Relaxed surfaces of Rb2Pb2S3 (I213)

Miller indices refer to the conventional cell with roughly a = 10.3 Å. A slab's termination, or an adsorbate's site, needn't be the most stable one. Unless it was free, the lattice is the bulk crystal's, which may come from another functional.

A (110) slab (16 Pb, 16 Rb and 24 S atoms), relaxed in r2SCAN+rVV10 with the first 22 atoms held:
56
Lattice="8.625 0 0 -2.875 16.2634 0 0 0 29.9845" pbc="T T F"
Rb -0.227 6.42 12.674
Rb 2.648 14.552 12.674
Rb 3.557 2.033 13.232
Pb 7.394 2.033 13.232
Pb 1.644 10.165 13.232
Rb 6.432 10.165 13.232
Pb 4.244 6.196 13.4
Pb -1.506 14.328 13.4
S 6.126 4.332 13.693
S 0.376 12.464 13.693
S 6.126 0.484 14.992
S 0.376 8.616 14.992
S 2.499 1.767 16.292
S 5.374 9.899 16.292
Pb 1.369 4.163 16.585
Pb 4.244 12.295 16.585
Rb 5.523 3.422 16.753
Pb 7.119 7.937 16.753
Rb -0.227 11.554 16.753
Pb 1.369 16.069 16.753
Rb 8.397 0.322 17.31
Rb 2.648 8.453 17.31
S 2.776 2.675 8.847
S -0.28 5.628 9.267
S 2.656 13.445 9.332
Pb 4.009 0.407 9.511
Pb -1.389 7.986 9.521
Rb 2.576 7.148 9.618
Rb 5.291 15.521 9.583
Rb 5.394 4.281 10.217
Rb -0.267 12.485 10.244
Pb 3.833 11.515 10.274
Pb 0.885 3.43 10.447
S 0.492 9.365 10.963
S 6.093 1.216 11.051
S 5.355 7.589 11.353
S -0.57 15.769 11.409
S 5.437 12.936 11.83
S 2.473 4.867 12.072
S 3.204 5.392 17.936
S 6.12 13.393 18.155
S -0.366 3.709 18.58
S 2.616 11.764 18.616
S 5.362 0.712 18.976
S -0.293 8.825 18.98
Pb 5.082 6.381 19.569
Pb -0.605 14.54 19.639
Rb 5.593 10.415 19.711
Rb 2.763 2.543 19.797
Rb 3.83 14.397 20.349
Rb 0.91 6.096 20.422
Pb 6.894 2.438 20.486
Pb 1.564 10.105 20.451
S -2.042 16.258 20.611
S 3.374 8.245 20.741
S 5.178 4.382 21.184

A (110) slab (8 Pb, 8 Rb and 12 S atoms), relaxed in r2SCAN+rVV10 with the first 11 atoms held:
28
Lattice="8.625 0 0 -2.875 8.1317 0 0 0 28.6849" pbc="T T F"
S 3.251 0.75 11.932
Rb -0.227 5.777 12.674
Rb 5.523 2.676 13.232
Pb 4.244 6.293 13.232
Pb 1.369 1.936 13.4
S 2.499 4.332 13.693
S 6.126 5.615 14.992
S 6.126 1.767 16.292
Pb 1.369 8.035 16.585
Pb -1.231 4.066 16.753
Rb 3.557 4.066 16.753
S 5.534 1.713 8.863
S 0.876 6.032 9.457
Rb -1.831 7.966 9.526
Pb 7.103 3.744 9.583
Rb 2.899 3.547 10.084
Pb 2.38 7.808 10.474
S 5.462 5.378 11.099
S -0.309 2.284 11.455
Rb 5.595 7.86 17.142
S 2.597 1.29 18.234
S 2.43 6.635 18.619
S 6.149 4.932 19.031
Pb 0.763 2.636 19.495
Rb 5.483 1.83 19.681
Pb 4.315 6.239 20.423
Rb -0.345 6.929 20.368
S 8.303 0.547 20.643

A (110) slab (8 Pb, 8 Rb and 12 S atoms), relaxed in r2SCAN+rVV10 with the first 11 atoms held:
28
Lattice="8.625 0 0 -2.875 8.1317 0 0 0 28.6849" pbc="T T F"
S 3.251 0.75 11.932
Rb -0.227 5.777 12.674
Rb 5.523 2.676 13.232
Pb 4.244 6.293 13.232
Pb 1.369 1.936 13.4
S 2.499 4.332 13.693
S 6.126 5.615 14.992
S 6.126 1.767 16.292
Pb 1.369 8.035 16.585
Pb -1.231 4.066 16.753
Rb 3.557 4.066 16.753
S 5.522 1.737 8.85
S 0.797 6.019 9.422
Rb -1.875 7.995 9.521
Pb 7.107 3.779 9.582
Rb 2.882 3.563 10.084
Pb 2.332 7.807 10.415
S 5.444 5.394 11.085
S -0.308 2.312 11.453
Rb 5.596 7.854 17.156
S 2.613 1.283 18.253
S 2.447 6.639 18.605
S 6.157 4.92 19.033
Pb 0.779 2.592 19.548
Rb 5.507 1.811 19.689
Pb 4.312 6.209 20.424
Rb -0.325 6.902 20.374
S 8.323 0.504 20.692

A (321) slab (16 Pb, 16 Rb and 24 S atoms), relaxed in r2SCAN+rVV10 with the first 28 atoms held:
56
Lattice="8.625 0 0 -2.875 21.5145 0 0 0 28.9082" pbc="T T F"
S 3.251 17.572 11.974
Rb 5.523 12.172 12.083
S -0.376 13.931 12.26
S 5.374 0.018 12.465
Rb 5.523 19.817 12.572
Rb 3.557 8.452 12.782
Pb 7.394 8.452 12.782
Pb 1.369 19.173 12.973
S 6.126 6.129 13.099
S 0.376 1.655 13.273
S 2.499 11.407 13.622
Rb 2.648 14.881 13.692
Pb 4.244 4.463 13.986
Pb -1.506 15.551 14.049
S 6.126 9.888 14.636
Rb -0.227 4.489 14.745
S 2.499 6.248 14.921
S 5.374 13.849 15.127
Rb -0.227 12.134 15.233
Pb 1.644 0.768 15.444
Rb 6.432 0.768 15.444
Pb 4.244 11.489 15.635
S -2.499 19.96 15.761
S 0.376 15.486 15.935
S 5.374 3.723 16.284
Rb 5.523 7.197 16.354
Pb 4.244 18.294 16.648
Pb 1.369 7.867 16.711
S 5.271 17.416 8.658
Pb -1.767 19.452 8.663
Rb 2.868 19.551 9.387
S 8.306 0.054 9.598
Rb 0.733 16.035 10.03
S 3.27 14.007 10.351
S 6.216 9.293 10.812
Rb 2.588 0.986 10.932
Pb 5.048 15.936 10.854
S -0.24 19.113 10.871
Pb 7.127 1.637 11.298
Pb 1.491 12.248 11.285
Rb -0.194 18.216 17.336
S 0.354 2.157 17.385
S -0.222 6.196 17.839
S 2.55 20.181 17.779
Rb 2.609 4.34 17.853
Pb 1.8 14.481 18.035
Rb 6.612 14.334 18.201
Pb 7.136 3.847 18.254
S 0.708 12.314 18.326
Pb 3.733 0.272 18.807
S 5.36 17.617 18.906
Rb 5.485 20.984 19.072
S 0.222 16.098 19.998
S -0.265 20.214 20.406
Rb 2.537 18.157 20.508
Pb -1.47 17.683 20.921

A (100) slab (48 Pb, 48 Rb and 72 S atoms), relaxed in r2SCAN+rVV10 with the first 80 atoms held:
168
Lattice="19.9185 0 0 0 19.9185 0 0 0 31.2329" pbc="T T F"
Rb 9.565 5.374 12.93
Rb 19.525 5.374 12.93
Rb 0.394 9.565 12.93
Rb 10.353 9.565 12.93
Rb 9.565 15.333 12.93
Rb 19.525 15.333 12.93
Rb 0.394 19.525 12.93
Rb 10.353 19.525 12.93
S 2.49 6.818 13.324
S 12.449 6.818 13.324
S 7.469 8.121 13.324
S 17.429 8.121 13.324
S 2.49 16.777 13.324
S 12.449 16.777 13.324
S 7.469 18.081 13.324
S 17.429 18.081 13.324
Rb 5.374 5.374 13.718
Rb 15.333 5.374 13.718
Rb 4.586 9.565 13.718
Rb 14.545 9.565 13.718
Rb 5.374 15.333 13.718
Rb 15.333 15.333 13.718
Rb 4.586 19.525 13.718
Rb 14.545 19.525 13.718
S 4.98 2.49 15.162
S 14.939 2.49 15.162
S 4.98 12.449 15.162
S 14.939 12.449 15.162
Pb 7.588 2.371 15.694
Pb 17.548 2.371 15.694
Pb 2.371 2.609 15.694
Pb 12.33 2.609 15.694
Pb 7.588 12.33 15.694
Pb 17.548 12.33 15.694
Pb 2.371 12.568 15.694
Pb 12.33 12.568 15.694
S 1.838 0 15.813
S 11.797 0 15.813
S 8.121 4.98 15.813
S 18.081 4.98 15.813
S 1.838 9.959 15.813
S 11.797 9.959 15.813
S 8.121 14.939 15.813
S 18.081 14.939 15.813
Pb 2.371 7.35 15.932
Pb 12.33 7.35 15.932
Pb 7.588 7.588 15.932
Pb 17.548 7.588 15.932
Pb 2.371 17.31 15.932
Pb 12.33 17.31 15.932
Pb 7.588 17.548 15.932
Pb 17.548 17.548 15.932
S 4.98 7.469 16.465
S 14.939 7.469 16.465
S 4.98 17.429 16.465
S 14.939 17.429 16.465
Rb 4.586 0.394 17.909
Rb 14.545 0.394 17.909
Rb 5.374 4.586 17.909
Rb 15.333 4.586 17.909
Rb 4.586 10.353 17.909
Rb 14.545 10.353 17.909
Rb 5.374 14.545 17.909
Rb 15.333 14.545 17.909
S 7.469 1.838 18.303
S 17.429 1.838 18.303
S 2.49 3.142 18.303
S 12.449 3.142 18.303
S 7.469 11.797 18.303
S 17.429 11.797 18.303
S 2.49 13.101 18.303
S 12.449 13.101 18.303
Rb 0.394 0.394 18.697
Rb 10.353 0.394 18.697
Rb 9.565 4.586 18.697
Rb 19.525 4.586 18.697
Rb 0.394 10.353 18.697
Rb 10.353 10.353 18.697
Rb 9.565 14.545 18.697
Rb 19.525 14.545 18.697
Rb 4.667 0.441 8.022
Rb 14.677 0.458 8.08
Rb 15.214 4.55 8.078
Rb 5.259 4.572 8.053
Rb 15.139 14.475 8.138
Rb 14.789 10.375 8.196
S 17.354 2.107 8.334
S 7.364 2.055 8.361
S 2.58 2.93 8.353
S 12.521 2.893 8.358
S 17.468 12.075 8.374
S 12.425 12.828 8.383
Rb 0.283 0.551 8.75
Rb 10.214 0.477 8.781
Rb 9.661 4.438 8.759
Rb 19.654 4.525 8.783
Rb 10.404 10.255 8.8
Rb 0.436 10.405 8.843
Rb 9.545 14.49 8.833
Rb 19.481 14.646 8.799
S 10.036 7.391 10.122
S 0.106 7.514 10.136
S 9.838 17.39 10.147
S 19.845 17.513 10.121
S 6.819 5.104 10.743
S 16.806 5.139 10.728
Pb 7.4 7.651 10.748
Pb 2.559 17.25 10.742
Pb 12.503 17.208 10.746
S 3.16 19.789 10.735
S 13.058 19.752 10.72
Pb 12.617 7.27 10.78
Pb 2.684 7.414 10.805
Pb 17.369 7.708 10.758
S 13.063 9.938 10.791
S 3.191 10.194 10.834
S 6.753 14.727 10.794
S 16.789 14.978 10.77
Pb 7.261 17.461 10.792
Pb 17.264 17.634 10.774
Pb 7.299 2.401 10.923
Pb 17.292 2.44 10.907
Pb 2.646 2.584 10.918
Pb 12.579 2.556 10.921
Pb 17.368 12.357 10.95
Pb 12.511 12.55 10.954
S 0.203 12.594 11.244
S 9.73 12.316 11.252
S 0.01 2.492 11.43
S 9.947 2.478 11.443
Pb 7.203 12.388 11.772
Pb 2.72 12.507 11.843
S 0.106 7.456 18.144
Pb 17.57 7.654 19.592
Pb 2.438 7.238 19.66
S 19.895 17.427 20.538
S 16.927 5.095 20.656
S 10.408 7.105 20.683
S 3.002 9.874 20.674
S 12.832 10.072 20.735
S 10.366 17.129 20.664
S 2.943 0.147 20.822
S 12.843 0.118 20.753
S 7.056 4.949 20.823
S 16.955 14.778 20.823
S 7.033 14.919 20.815
Pb 7.337 2.366 20.943
Pb 17.19 2.491 20.894
Pb 12.63 2.763 20.949
Pb 2.704 12.443 20.914
Pb 2.397 2.782 21.036
Pb 17.511 12.141 21.036
Pb 7.378 12.36 20.96
Pb 12.64 12.71 20.958
S 19.758 1.994 21.548
S 9.994 2.859 21.54
S 10 12.912 21.547
S 18.275 8.914 21.619
S 0.148 12.935 21.552
S 1.595 6.035 21.665
Pb 18.966 15.603 22.24
Pb 0.925 19.272 22.241
Pb 9.123 5.369 22.366
Pb 11.494 8.653 22.372
Pb 9.102 15.418 22.354
Pb 11.308 18.796 22.35
Rb 18.702 5.882 23.048
Rb 1.167 9.07 23.03
